Relaxed structures: R-3c TeO3(0001) on R-3 MgTiO3(0001)

2 cells of TeO3(0001) on 2 of MgTiO3(0001), with [2-1-10] along [1-210]; the film is strained by +3.3% and +3.3% in the plane and −3.3% along its normal. The learned potential PET-MAD placed the film on the substrate, for up to three pairs of terminations. DFT then relaxed up to 6 Å on each side of the interface, with the rest of the substrate held and the rest of the film rigid, and the same atoms of each slab alone.

The interface (16 Mg, 102 O, 18 Te and 16 Ti atoms), relaxed in r2SCAN+rVV10:
152
Lattice="5.0446 0 0 0 8.7375 0 0 0 50.4" pbc="T T F"
Mg 2.519 4.367 6.838
Mg 5.042 8.736 6.838
O 1.862 0.048 7.168
O 4.069 1.589 7.167
O 1.63 2.729 7.17
O 4.384 4.417 7.168
O 1.547 5.957 7.167
O 4.152 7.098 7.17
Ti 5.041 2.912 7.992
Ti 2.519 7.28 7.992
Ti 2.519 1.456 8.501
Ti 5.042 5.825 8.501
O 0.848 1.59 9.366
O 3.476 2.838 9.365
O 0.72 4.308 9.364
O 3.37 5.959 9.366
O 0.954 7.207 9.365
O 3.242 8.677 9.364
Mg 0 0.001 10.316
Mg 2.522 4.369 10.316
Mg 0 2.913 10.858
Mg 2.522 7.282 10.858
O 1.538 0.084 11.782
O 4.203 1.29 11.782
O 1.826 2.995 11.782
O 4.061 4.453 11.782
O 1.681 5.659 11.782
O 4.348 7.363 11.782
Ti 2.522 1.456 12.584
Ti 0 5.825 12.584
Ti 0 0 13.198
Ti 2.522 4.369 13.198
O 3.364 0.166 14
O 0.984 1.372 14
O 3.219 2.83 14
O 0.842 4.535 14
O 3.506 5.741 14
O 0.697 7.199 14
Mg 0 2.913 14.896
Mg 2.522 7.281 14.896
Mg 2.522 1.456 15.487
Mg 0 5.825 15.487
O 4.348 1.538 16.383
O 1.538 2.996 16.383
O 4.203 4.203 16.383
O 1.826 5.907 16.383
O 4.061 7.365 16.383
O 1.681 8.572 16.383
Ti 0 0 17.185
Ti 2.522 4.369 17.185
Ti 0 2.913 17.799
Ti 2.522 7.281 17.799
O 0.697 1.374 18.601
O 3.364 3.078 18.601
O 0.984 4.285 18.601
O 3.219 5.743 18.601
O 0.842 7.447 18.601
O 3.506 8.654 18.601
Mg 2.506 1.47 19.467
Mg 0.024 5.823 19.482
Mg 5.042 8.716 20.075
Mg 2.507 4.37 20.16
O 1.804 0.064 20.947
O 4.083 1.55 20.925
O 1.641 2.732 20.979
O 1.521 5.938 21.002
O 4.229 7.086 21.026
O 4.377 4.412 21.125
Ti 5 2.777 21.891
Ti 2.563 7.378 21.876
Ti 2.489 1.43 22.318
Ti 5.043 5.787 22.317
O 3.26 8.695 23.043
O 3.529 2.662 23.213
O 3.38 5.996 23.249
O 0.912 1.765 23.253
O 1.082 7.098 23.291
O 1.054 4.579 23.408
Mg 4.458 1.224 24.641
Te 1.938 5.938 24.612
Mg 1.898 2.879 24.736
O 2.879 4.498 25.467
O 2.756 1.306 25.566
O 0.091 3.019 25.558
O 2.751 7.273 25.607
O 0.442 8.692 25.589
O 0.353 5.781 25.658
Te 1.906 0.037 26.659
Te 4.544 4.348 26.704
O 3.515 3.079 27.694
O 3.816 5.788 27.727
O 3.533 8.573 27.719
O 1.267 1.491 27.783
O 1.071 4.249 27.776
O 1.081 7.442 27.834
Te 1.958 2.912 28.846
Te 4.488 7.291 28.797
O 0.08 0.012 29.893
O 2.907 1.613 29.874
O 0.353 2.775 29.893
O 2.631 4.361 29.908
O 0.366 5.986 29.892
O 2.904 7.106 29.873
Te 4.482 1.462 30.963
Te 1.959 5.831 30.963
O 3.546 0.13 32.004
O 1.058 1.361 32.015
O 3.794 2.899 32.026
O 1.024 4.499 32.004
O 3.58 5.729 32.015
O 1.271 7.268 32.026
Te 1.959 0.007 33.065
Te 4.481 4.376 33.065
O 2.647 1.48 34.108
O 0.339 3.022 34.114
O 2.893 4.252 34.125
O 0.125 5.849 34.108
O 2.861 7.391 34.114
O 0.371 8.621 34.125
Te 1.959 2.919 35.166
Te 4.482 7.287 35.166
O 1.024 1.587 36.206
O 3.58 2.817 36.217
O 1.271 4.355 36.228
O 3.546 5.955 36.206
O 1.058 7.186 36.217
O 3.794 8.724 36.228
Te 4.481 1.464 37.268
Te 1.959 5.832 37.268
O 2.874 1.326 38.341
O 0.141 2.906 38.343
O 0.352 5.694 38.343
O 0.328 0.138 38.395
O 2.868 4.518 38.361
O 2.627 7.296 38.375
Te 1.95 0.031 39.419
Te 4.481 4.353 39.412
O 3.548 3.011 40.429
O 1.282 1.502 40.499
O 0.999 4.283 40.54
O 3.786 5.832 40.474
O 3.54 8.607 40.542
O 1.107 7.391 40.569
Te 4.497 7.269 41.513
Te 1.98 2.979 41.599
O 0.192 8.729 42.615
O 2.731 1.389 42.671
O 0.277 2.777 42.654
O 2.601 4.125 42.843
O 3.346 6.845 43.014
O 4.748 6.14 43.065
Te 4.4 1.42 43.537

The strained slab of R-3c TeO3(0001) alone (54 O and 18 Te atoms), relaxed in r2SCAN+rVV10:
72
Lattice="5.0446 0 0 0 8.7375 0 0 0 32" pbc="T T F"
Te 1.548 5.534 6.658
O 2.277 1.065 7.033
O 0.778 0.515 7.136
O 0.435 3.796 7.092
O 2.938 4.478 7.389
O 2.487 7.12 7.44
O 0.102 6.133 7.744
Te 4.457 4.483 8.55
Te 1.961 8.629 8.51
O 3.579 3.057 9.502
O 3.634 8.547 9.459
O 1.358 1.437 9.561
O 1.025 4.249 9.632
O 1.054 7.46 9.713
O 3.723 5.78 9.764
Te 1.97 2.904 10.628
Te 4.462 7.287 10.7
O 0.082 0.01 11.741
O 2.926 1.614 11.692
O 0.378 2.733 11.707
O 2.619 4.344 11.762
O 0.368 5.993 11.754
O 2.879 7.176 11.765
Te 4.484 1.464 12.809
Te 1.962 5.833 12.809
O 3.549 0.132 13.85
O 1.027 4.501 13.85
O 1.061 1.362 13.86
O 3.796 2.901 13.871
O 3.583 5.731 13.86
O 1.274 7.27 13.871
Te 1.962 0.009 14.911
Te 4.484 4.378 14.911
O 2.65 1.482 15.954
O 0.342 3.024 15.96
O 2.896 4.254 15.971
O 0.128 5.851 15.954
O 2.864 7.392 15.96
O 0.373 8.623 15.971
Te 1.962 2.92 17.012
Te 4.484 7.289 17.012
O 1.027 1.588 18.052
O 3.583 2.819 18.063
O 1.274 4.357 18.074
O 3.549 5.957 18.052
O 1.061 7.187 18.063
O 3.796 8.726 18.074
Te 4.484 1.465 19.113
Te 1.962 5.834 19.113
O 0.331 0.14 20.24
O 2.877 1.328 20.186
O 0.144 2.908 20.188
O 2.871 4.52 20.206
O 0.355 5.696 20.189
O 2.63 7.298 20.22
Te 1.953 0.033 21.265
Te 4.484 4.355 21.258
O 1.285 1.503 22.345
O 3.551 3.012 22.275
O 3.788 5.833 22.32
O 1.002 4.285 22.386
O 1.109 7.392 22.415
O 3.542 8.609 22.388
Te 1.983 2.981 23.444
Te 4.5 7.271 23.358
O 2.733 1.39 24.517
O 0.279 2.779 24.5
O 0.195 8.731 24.461
O 2.604 4.127 24.689
O 4.751 6.142 24.91
O 3.349 6.846 24.859
Te 4.403 1.422 25.383

The interface (16 Mg, 102 O, 18 Te and 16 Ti atoms), relaxed in r2SCAN+rVV10:
152
Lattice="5.0446 0 0 0 8.7375 0 0 0 53.76" pbc="T T F"
Mg 2.519 4.367 7.367
Mg 5.042 8.736 7.367
O 1.862 0.048 7.696
O 4.069 1.589 7.695
O 1.63 2.729 7.698
O 4.384 4.417 7.696
O 1.547 5.957 7.695
O 4.152 7.098 7.698
Ti 5.041 2.912 8.52
Ti 2.519 7.28 8.52
Ti 2.519 1.456 9.029
Ti 5.042 5.825 9.029
O 0.848 1.59 9.894
O 3.476 2.838 9.893
O 0.72 4.308 9.893
O 3.37 5.959 9.894
O 0.954 7.207 9.893
O 3.242 8.677 9.893
Mg 0 0.001 10.845
Mg 2.522 4.369 10.845
Mg 0 2.913 11.387
Mg 2.522 7.282 11.387
O 1.538 0.084 12.31
O 4.203 1.29 12.31
O 1.826 2.995 12.31
O 4.061 4.453 12.31
O 1.681 5.659 12.31
O 4.348 7.363 12.31
Ti 2.522 1.456 13.112
Ti 0 5.825 13.112
Ti 0 0 13.726
Ti 2.522 4.369 13.726
O 3.364 0.166 14.528
O 0.984 1.372 14.528
O 3.219 2.83 14.528
O 0.842 4.535 14.528
O 3.506 5.741 14.528
O 0.697 7.199 14.528
Mg 0 2.913 15.424
Mg 2.522 7.281 15.424
Mg 2.522 1.456 16.016
Mg 0 5.825 16.016
O 4.348 1.538 16.912
O 1.538 2.996 16.912
O 4.203 4.203 16.912
O 1.826 5.907 16.912
O 4.061 7.365 16.912
O 1.681 8.572 16.912
Ti 0 0 17.714
Ti 2.522 4.369 17.714
Ti 0 2.913 18.328
Ti 2.522 7.281 18.328
O 0.697 1.374 19.13
O 3.364 3.078 19.13
O 0.984 4.285 19.13
O 3.219 5.743 19.13
O 0.842 7.447 19.13
O 3.506 8.654 19.13
Mg 2.524 1.457 20.043
Mg 5.043 5.824 20.047
Mg 2.521 4.371 20.636
Mg 0.003 8.733 20.643
O 1.846 0.056 21.526
O 4.074 1.557 21.513
O 1.659 2.754 21.527
O 4.355 4.426 21.524
O 1.55 5.929 21.535
O 4.178 7.115 21.53
Ti 5.043 2.9 22.459
Ti 2.524 7.281 22.482
Ti 2.518 1.432 22.914
Ti 0.004 5.839 22.916
O 0.856 1.555 23.691
O 3.467 2.809 23.698
O 0.7 4.328 23.711
O 3.378 5.941 23.705
O 0.936 7.21 23.719
O 3.254 8.692 23.728
Mg 2.517 4.348 24.363
Mg 5.041 8.729 24.569
O 2.186 3.648 26.221
O 4.263 6.891 26.309
O 0.287 0.608 26.499
Te 4.755 8.025 27.621
Te 2.205 3.626 27.995
O 3.673 0.546 28.63
O 1.486 2.074 28.719
O 3.939 3.846 28.657
O 1.233 5.058 28.701
O 1.282 8.035 28.772
O 4.055 6.597 28.906
Te 2.202 0.593 29.876
Te 4.71 5.185 29.946
O 0.598 0.855 30.903
O 3.148 1.971 30.877
O 0.33 3.631 30.888
O 3.085 5.196 30.96
O 0.624 6.418 31.025
O 2.895 7.945 30.984
Te 4.726 2.155 32.023
Te 2.211 6.52 32.085
O 4.049 0.675 33.104
O 1.281 2.271 33.121
O 3.835 3.502 33.11
O 1.526 5.044 33.104
O 3.803 6.64 33.121
O 1.313 7.871 33.11
Te 2.215 3.605 34.162
Te 4.737 7.974 34.162
O 0.627 0.568 35.202
O 2.903 2.168 35.224
O 0.594 3.707 35.213
O 3.15 4.937 35.202
O 0.38 6.537 35.224
O 3.116 8.076 35.213
Te 2.215 0.692 36.263
Te 4.737 5.06 36.263
O 3.803 0.815 37.324
O 1.313 2.046 37.313
O 4.049 3.587 37.306
O 1.281 5.184 37.324
O 3.835 6.414 37.313
O 1.526 7.956 37.306
Te 4.737 2.149 38.364
Te 2.215 6.518 38.364
O 0.38 0.712 39.426
O 3.116 2.251 39.416
O 0.627 3.481 39.405
O 2.903 5.081 39.426
O 0.594 6.619 39.416
O 3.15 7.85 39.405
Te 2.23 3.595 40.489
Te 4.739 7.975 40.452
O 4.024 6.543 41.548
O 1.288 8.078 41.524
O 3.864 0.57 41.583
O 1.557 2.123 41.62
O 3.832 3.756 41.593
O 1.332 4.926 41.59
Te 2.235 0.598 42.609
Te 4.759 5.138 42.617
O 0.455 3.64 43.697
O 0.638 6.451 43.689
O 2.852 7.94 43.707
O 0.667 0.758 43.847
O 3.034 1.969 43.836
O 3.278 5.128 43.84
Te 4.739 2.184 44.586
Te 2.192 6.346 44.909
O 1.487 4.999 45.908
O 3.015 7.366 46.16
O 4.726 2.229 46.354

The strained slab of R-3c TeO3(0001) alone (54 O and 18 Te atoms), relaxed in r2SCAN+rVV10:
72
Lattice="5.0446 0 0 0 8.7375 0 0 0 33.6" pbc="T T F"
O 2.208 3.56 6.736
O 4.384 6.941 6.89
O 0.38 0.903 7.238
Te 4.837 8.183 8.086
Te 2.195 3.575 8.492
O 3.659 0.577 9.208
O 3.891 3.806 9.24
O 1.229 4.982 9.251
O 1.484 2.14 9.427
O 4.085 6.586 9.44
O 1.266 8.043 9.392
Te 2.212 0.596 10.434
Te 4.694 5.181 10.452
O 0.315 3.64 11.448
O 0.609 0.848 11.483
O 3.146 1.963 11.476
O 3.097 5.181 11.523
O 2.903 7.95 11.544
O 0.631 6.386 11.562
Te 4.73 2.159 12.559
Te 2.214 6.511 12.609
O 4.051 0.671 13.642
O 3.837 3.498 13.649
O 1.529 5.04 13.642
O 1.315 7.867 13.649
O 1.284 2.268 13.66
O 3.806 6.636 13.66
Te 2.217 3.601 14.7
Te 4.739 7.97 14.7
O 0.63 0.565 15.741
O 3.152 4.933 15.741
O 2.905 2.165 15.762
O 0.596 3.703 15.752
O 0.383 6.533 15.762
O 3.119 8.072 15.752
Te 2.218 0.688 16.802
Te 4.74 5.056 16.802
O 4.051 3.584 17.845
O 1.529 7.952 17.845
O 3.806 0.811 17.862
O 1.315 2.042 17.852
O 1.284 5.18 17.862
O 3.837 6.411 17.852
Te 4.739 2.145 18.903
Te 2.217 6.514 18.903
O 0.63 3.477 19.943
O 3.152 7.846 19.943
O 0.383 0.708 19.965
O 3.119 2.247 19.954
O 2.905 5.077 19.965
O 0.596 6.616 19.954
Te 2.232 3.591 21.027
Te 4.741 7.971 20.991
O 3.867 0.567 22.122
O 3.835 3.752 22.131
O 1.334 4.922 22.128
O 4.027 6.54 22.087
O 1.29 8.074 22.063
O 1.56 2.119 22.158
Te 2.238 0.594 23.148
Te 4.762 5.135 23.156
O 0.458 3.636 24.236
O 0.64 6.448 24.227
O 2.855 7.937 24.245
O 0.669 0.754 24.386
O 3.036 1.965 24.375
O 3.281 5.124 24.378
Te 4.741 2.18 25.124
Te 2.195 6.342 25.448
O 1.49 4.996 26.447
O 3.018 7.362 26.699
O 4.729 2.225 26.892
